Relaxed point defects in Bi2HgO2SSe (Pmm2)

Each is one defect in a periodic cell, named by the atoms that it adds and removes. Nearby atoms may have rearranged, and its site needn't be the most stable one. Unless it was free, the lattice is the bulk crystal's, which may come from another functional.

One Bi vacancy (Bi17Hg9O18S9Se9, net moment 1 μB), relaxed in r2SCAN:
62
Lattice="3.8953 3.9384 -9.2398 0 11.8152 0 19.4763 3.9384 -18.4797" pbc="T T T"
S 21.374 7.854 -24.907
S 21.407 11.791 -24.911
S 21.438 15.742 -24.907
Hg 19.356 7.853 -23.228
Hg 19.491 11.799 -23.23
Hg 19.513 15.737 -23.244
Se 19.667 5.894 -21.461
Se 19.341 13.79 -21.454
Se 19.437 9.833 -21.444
Bi 17.635 7.819 -19.707
Bi 17.48 11.813 -19.664
Bi 17.592 15.787 -19.716
O 17.464 9.787 -18.593
O 17.5 13.813 -18.556
O 17.619 5.916 -18.483
O 15.665 7.785 -18.475
O 19.402 11.818 -18.519
O 15.677 15.823 -18.463
O 13.695 9.642 -18.416
O 13.686 13.991 -18.395
O 13.655 5.886 -18.348
O 15.734 11.811 -18.333
Bi 15.615 9.868 -17.296
Bi 15.572 13.723 -17.283
Bi 15.794 5.904 -17.168
S 13.547 11.823 -15.699
S 13.538 7.787 -15.608
S 13.479 15.783 -15.595
Hg 11.619 8.107 -14.123
Hg 11.658 11.837 -13.97
Hg 11.54 15.726 -13.992
Se 10.762 6.003 -12.473
Se 8.385 5.96 -12.426
Se 11.27 9.838 -12.26
Se 8.11 9.807 -12.181
Se 11.727 13.811 -12.185
Se 7.757 13.767 -12.15
Bi 5.833 11.855 -10.479
Bi 5.865 15.654 -10.457
Bi 9.773 3.842 -10.357
Bi 5.962 7.922 -10.443
Bi 9.774 11.88 -10.373
O 5.91 5.891 -9.331
O 3.996 7.873 -9.298
O 5.84 9.885 -9.298
O 7.764 11.873 -9.266
O 5.768 13.749 -9.256
O 7.772 3.846 -9.228
O 7.713 7.901 -9.139
Bi 7.983 6.002 -8.056
Bi 4.136 5.909 -7.981
Bi 4.037 9.846 -7.953
Bi 7.958 9.798 -8.016
Bi 3.899 13.763 -7.952
Bi 7.846 1.954 -7.912
S 5.713 3.936 -6.566
S 5.689 11.768 -6.578
S 5.71 7.93 -6.46
Hg 3.784 4.169 -4.839
Hg 3.832 7.819 -4.698
Hg 3.837 11.701 -4.743
O 0.025 11.805 -0.023
